Relaxed structures: C2/c Nb2O5(001) on Pnnm RuSb2(010)

3 cells of Nb2O5(001) on 5 of RuSb2(010), with [1-10] along [101]; the film is strained by +4.9% and −2.5% in the plane and −0.7% along its normal. The learned potential PET-MAD placed the film on the substrate, for up to three pairs of terminations. DFT then relaxed up to 6 Å on each side of the interface, with the rest of the substrate held and the rest of the film rigid, and the same atoms of each slab alone.

The interface (42 Nb, 105 O, 35 Ru and 70 Sb atoms), relaxed in r2SCAN+rVV10:
252
Lattice="3.2012 5.9599 0 -12.8049 5.9599 0 0 0 56" pbc="T T F"
Sb -8.004 4.1 6.676
Sb -4.803 4.1 6.676
Sb -1.602 4.1 6.676
Sb 1.599 4.1 6.676
Sb -8.004 10.06 6.676
Ru -9.602 5.875 7.814
Ru -6.401 5.875 7.814
Ru -3.2 5.875 7.814
Ru 0.001 5.875 7.814
Ru -9.602 11.835 7.814
Sb -1.598 1.877 8.591
Sb -11.202 7.837 8.591
Sb -8 7.837 8.591
Sb -4.799 7.837 8.591
Sb -1.598 7.837 8.591
Sb -9.605 4.862 10.118
Sb -6.404 4.862 10.118
Sb -3.203 4.862 10.118
Sb -0.002 4.862 10.118
Sb -9.605 10.822 10.118
Ru -4.805 2.969 11.033
Ru -1.604 2.969 11.033
Ru -11.207 8.929 11.033
Ru -8.006 8.929 11.033
Ru -4.805 8.929 11.033
Sb 0 1.085 11.985
Sb -9.604 7.045 11.985
Sb -6.402 7.045 11.985
Sb -3.201 7.045 11.985
Sb 0 7.045 11.985
Sb -8.003 4.065 13.437
Sb -4.802 4.065 13.437
Sb -1.601 4.065 13.437
Sb 1.601 4.065 13.437
Sb -8.003 10.025 13.437
Ru 0 0 14.385
Ru -9.604 5.96 14.385
Ru -6.402 5.96 14.385
Ru -3.201 5.96 14.385
Ru 0 5.96 14.385
Sb -1.601 1.895 15.333
Sb -11.204 7.855 15.333
Sb -8.003 7.855 15.333
Sb -4.802 7.855 15.333
Sb -1.601 7.855 15.333
Sb -9.604 4.875 16.785
Sb -6.402 4.875 16.785
Sb -3.201 4.875 16.785
Sb 0 4.875 16.785
Sb -9.604 10.835 16.785
Ru -4.802 2.98 17.733
Ru -1.601 2.98 17.733
Ru 1.601 2.98 17.733
Ru -8.003 8.94 17.733
Ru -4.802 8.94 17.733
Sb 0 1.085 18.681
Sb -9.604 7.045 18.681
Sb -6.402 7.045 18.681
Sb -3.201 7.045 18.681
Sb 0 7.045 18.681
Sb -8.003 4.065 20.133
Sb -4.802 4.065 20.133
Sb -1.601 4.065 20.133
Sb 1.601 4.065 20.133
Sb -8.003 10.025 20.133
Ru 0 0 21.081
Ru -9.604 5.96 21.081
Ru -6.402 5.96 21.081
Ru -3.201 5.96 21.081
Ru 0 5.96 21.081
Sb -1.601 1.895 22.029
Sb -11.204 7.855 22.029
Sb -8.003 7.855 22.029
Sb -4.802 7.855 22.029
Sb -1.601 7.855 22.029
Sb -9.604 4.875 23.482
Sb -6.402 4.875 23.482
Sb -3.201 4.875 23.482
Sb 0 4.875 23.482
Sb -9.604 10.835 23.482
Ru -1.601 2.941 24.449
Ru -4.832 2.969 24.448
Ru -7.984 8.977 24.417
Ru 1.61 3.041 24.459
Ru -4.805 8.943 24.456
Sb -3.207 7.027 25.326
Sb -0.032 7.026 25.348
Sb -6.425 7.072 25.304
Sb 0.085 1.107 25.437
Sb -9.595 7.127 25.354
Sb -8.048 4.267 26.728
Sb -1.663 3.995 26.812
Sb -7.935 10.089 26.822
Sb -4.882 4.036 26.855
Sb 1.651 4.324 26.942
Ru -3.314 5.933 27.601
Ru -6.431 6.043 27.604
Ru -0.372 6.015 27.652
Ru -9.476 6.18 27.679
Ru -12.382 6.101 27.852
Sb -1.646 1.592 28.408
Sb -4.815 7.83 28.405
Sb -1.806 7.764 28.799
Sb -7.909 7.961 28.763
Sb -11.083 8.13 28.818
O -8.669 11.128 29.859
O -2.086 2.763 30.137
O -4.742 7.227 30.406
O -2.803 5.396 31.109
O -5.854 9.561 31.189
O 0.14 1.372 31.3
O 1.912 4.686 31.421
O -7.495 6.593 31.449
Nb -9.159 11.419 31.53
O -4.49 2.853 31.635
Nb -2.732 3.546 31.647
Nb 0.823 3.119 31.767
Nb -2.465 7.221 31.769
Nb -5.885 7.597 31.82
Nb -8.723 5.229 32.024
O -0.753 3.987 32.354
O -10.41 5.999 32.354
O -3.94 8.097 32.587
O -8.584 9.8 32.75
O -2.236 1.928 32.85
O -5.364 5.948 32.855
O -1.556 6.527 33.146
O -11.131 8.503 33.22
O -7.959 4.634 33.513
O -3.077 4.45 33.719
O -6.276 8.445 33.73
O 0.103 0.456 33.799
O -8.967 7.421 34.311
Nb -1.634 1.156 34.363
Nb -1.16 4.835 34.398
Nb -4.793 5.128 34.397
O 0.644 5.458 34.352
Nb -10.817 6.8 34.429
Nb -8.082 9.096 34.352
O -5.72 3.477 34.454
Nb -4.306 8.814 34.54
O -0.845 3.011 35.028
O -10.461 4.976 35.021
O -4.042 6.955 35.075
O -3.168 1.952 35.52
O -6.356 5.936 35.517
O -9.576 9.889 35.498
O -1.773 5.641 35.884
O -11.36 7.625 35.926
O -4.955 9.588 36.026
O -0.89 0.616 36.393
O -4.091 4.589 36.393
O -7.293 8.563 36.393
Nb -3.783 2.75 37.012
Nb -6.984 6.723 37.012
Nb -10.185 10.696 37.012
Nb -0.102 2.44 37.08
O 0.826 4.101 37.06
O -8.778 6.088 37.06
Nb -3.304 6.414 37.08
O -2.375 8.074 37.06
Nb -6.505 10.387 37.08
O -1.864 3.115 37.696
O -5.065 7.089 37.696
O -8.266 11.062 37.696
O -6.53 5.017 38.164
O -0.127 7.004 38.164
O -9.731 8.991 38.164
O 0.486 1.679 38.587
O -2.715 5.652 38.587
O -5.916 9.625 38.587
O -4.178 3.575 39.059
O 2.224 5.561 39.059
O -7.38 7.548 39.059
Nb -2.262 3.947 39.742
Nb -5.94 4.257 39.671
O -0.47 4.585 39.695
Nb -11.866 5.933 39.742
Nb 0.463 6.243 39.671
O -10.074 6.572 39.695
Nb -5.463 7.92 39.742
Nb -9.141 8.23 39.671
O -3.671 8.558 39.695
O -1.952 2.106 40.358
O -5.153 6.079 40.358
O -8.354 10.052 40.358
O -7.481 5.039 40.82
O -1.079 7.025 40.82
O -10.683 9.012 40.82
O 0.357 0.761 41.249
O -2.845 4.734 41.249
O -6.046 8.707 41.249
O -5.175 3.693 41.709
O 1.228 5.68 41.709
O -8.376 7.666 41.709
Nb 1.537 3.84 42.328
Nb -8.067 5.827 42.328
Nb -1.665 7.813 42.328
Nb -1.185 1.544 42.396
O -0.257 3.205 42.376
O -9.861 5.191 42.376
Nb -4.387 5.517 42.396
O -3.458 7.178 42.376
Nb -7.588 9.491 42.396
O -2.947 2.219 43.012
O -6.148 6.193 43.012
O -9.35 10.166 43.012
O -7.613 4.121 43.48
O -1.21 6.108 43.48
O -10.814 8.095 43.48
O -0.589 0.767 43.9
O -3.79 4.74 43.9
O -6.992 8.714 43.9
O -5.258 2.678 44.376
O 1.144 4.665 44.376
O -8.459 6.652 44.376
Nb -6.975 3.384 44.967
Nb -0.573 5.37 44.967
Nb -10.176 7.357 44.967
Nb -3.315 3.063 45.09
O -1.532 3.686 45.072
O -11.136 5.672 45.072
Nb -6.516 7.036 45.09
O -4.733 7.659 45.072
Nb -9.717 11.009 45.09
O -6.255 5.194 45.677
O 0.147 7.18 45.677
O -9.457 9.167 45.677
O 0.95 2.103 46.034
O -8.654 4.09 46.034
O -2.251 6.076 46.034
O -3.949 3.766 46.641
O 2.453 5.753 46.641
O -7.15 7.739 46.641
O 0.101 4.758 47.009
O -9.503 6.745 47.009
O -3.1 8.732 47.009
Nb 0.557 2.99 47.516
Nb -9.047 4.977 47.516
Nb -2.644 6.964 47.516
Nb -5.413 4.506 47.919
Nb 0.99 6.492 47.919
Nb -8.614 8.479 47.919
O -1.014 2.101 48.144
O -4.215 6.075 48.144
O -7.416 10.048 48.144
O -7.353 4.931 48.324
O -0.951 6.918 48.324
O -10.554 8.905 48.324
O -5.047 3.629 49.327
O 1.356 5.616 49.327
O -8.248 7.603 49.327

The strained slab of C2/c Nb2O5(001) alone (42 Nb and 105 O atoms), relaxed in r2SCAN+rVV10:
147
Lattice="3.2012 5.9599 0 -12.8049 5.9599 0 0 0 33.6" pbc="T T F"
O -1.718 3.01 7.219
O -4.92 6.983 7.219
O -8.121 10.956 7.219
O 0.593 1.531 8.203
O -2.608 5.505 8.204
O -5.809 9.478 8.204
O -4.312 2.599 8.363
O 2.091 4.585 8.363
O -7.513 6.572 8.363
Nb -2.572 3.53 8.593
Nb -5.773 7.503 8.593
Nb -8.974 11.476 8.593
Nb 0.907 3.217 8.98
Nb -8.696 5.204 8.98
Nb -2.294 7.191 8.98
O -0.708 4.053 9.534
O -10.311 6.04 9.533
O -3.909 8.026 9.534
O -2.143 1.939 9.883
O -5.344 5.912 9.883
O -8.545 9.886 9.883
O -7.9 4.644 10.459
O -1.497 6.631 10.459
O -11.101 8.617 10.459
O 0.154 0.538 10.854
O -3.047 4.512 10.854
O -6.248 8.485 10.854
Nb -1.597 1.164 11.428
O -5.719 3.478 11.438
Nb -4.798 5.137 11.428
O 0.684 5.464 11.438
O -8.92 7.451 11.438
Nb -8 9.11 11.428
Nb -1.139 4.831 11.547
Nb -10.742 6.818 11.547
Nb -4.34 8.805 11.547
O -0.813 3.007 12.139
O -10.416 4.994 12.139
O -4.014 6.98 12.139
O -3.124 1.965 12.603
O -6.325 5.939 12.603
O -9.527 9.912 12.603
O -1.716 5.629 13.051
O -11.319 7.615 13.05
O -4.917 9.602 13.051
O -0.856 0.619 13.48
O -4.057 4.593 13.48
O -7.258 8.566 13.48
Nb -3.748 2.753 14.099
O 0.861 4.104 14.147
O -8.743 6.091 14.147
Nb -6.949 6.726 14.099
O -2.341 8.078 14.147
Nb -10.151 10.7 14.099
Nb -0.068 2.444 14.167
Nb -3.269 6.417 14.167
Nb -6.47 10.39 14.167
O -1.83 3.119 14.783
O -5.031 7.092 14.783
O -8.232 11.065 14.783
O -6.495 5.021 15.252
O -0.093 7.007 15.252
O -9.697 8.994 15.252
O 0.521 1.682 15.673
O -2.681 5.655 15.673
O -5.882 9.629 15.673
O -4.144 3.578 16.146
O 2.259 5.565 16.146
O -7.345 7.551 16.146
Nb -2.228 3.95 16.829
Nb -5.905 4.26 16.758
O -0.435 4.588 16.782
Nb -11.831 5.937 16.829
Nb 0.497 6.246 16.758
O -10.039 6.575 16.782
Nb -5.429 7.923 16.829
Nb -9.107 8.233 16.758
O -3.636 8.562 16.782
O -1.917 2.109 17.445
O -5.119 6.082 17.445
O -8.32 10.055 17.445
O -7.447 5.042 17.907
O -1.045 7.029 17.907
O -10.648 9.015 17.907
O 0.391 0.764 18.336
O -2.81 4.737 18.336
O -6.011 8.71 18.336
O -5.14 3.696 18.796
O 1.262 5.683 18.796
O -8.341 7.67 18.796
Nb 1.571 3.843 19.415
Nb -8.032 5.83 19.415
Nb -1.63 7.817 19.415
Nb -1.151 1.548 19.483
O -0.222 3.208 19.463
O -9.826 5.195 19.463
Nb -4.352 5.521 19.483
O -3.424 7.181 19.463
Nb -7.553 9.494 19.483
O -2.913 2.223 20.099
O -6.114 6.196 20.099
O -9.315 10.169 20.099
O -7.578 4.125 20.567
O -1.176 6.111 20.567
O -10.78 8.098 20.567
O -0.555 0.77 20.987
O -3.756 4.744 20.987
O -6.957 8.717 20.987
O -5.224 2.682 21.462
O 1.179 4.668 21.462
O -8.425 6.655 21.462
Nb -6.941 3.387 22.054
Nb -0.538 5.374 22.054
Nb -10.142 7.36 22.054
Nb -3.28 3.066 22.177
O -1.498 3.689 22.159
O -11.101 5.676 22.159
Nb -6.482 7.039 22.177
O -4.699 7.662 22.159
Nb -9.683 11.013 22.177
O -6.221 5.197 22.764
O 0.182 7.183 22.764
O -9.422 9.17 22.764
O 0.984 2.106 23.121
O -8.619 4.093 23.121
O -2.217 6.08 23.121
O -3.915 3.769 23.728
O 2.488 5.756 23.728
O -7.116 7.743 23.728
O 0.136 4.762 24.096
O -9.468 6.748 24.096
O -3.066 8.735 24.096
Nb 0.592 2.994 24.603
Nb -9.012 4.98 24.603
Nb -2.61 6.967 24.603
Nb -5.378 4.509 25.006
Nb 1.024 6.496 25.006
Nb -8.58 8.482 25.006
O -0.979 2.105 25.231
O -4.18 6.078 25.231
O -7.382 10.051 25.231
O -7.319 4.935 25.411
O -0.916 6.921 25.411
O -10.52 8.908 25.411
O -5.012 3.633 26.414
O 1.39 5.619 26.414
O -8.213 7.606 26.414
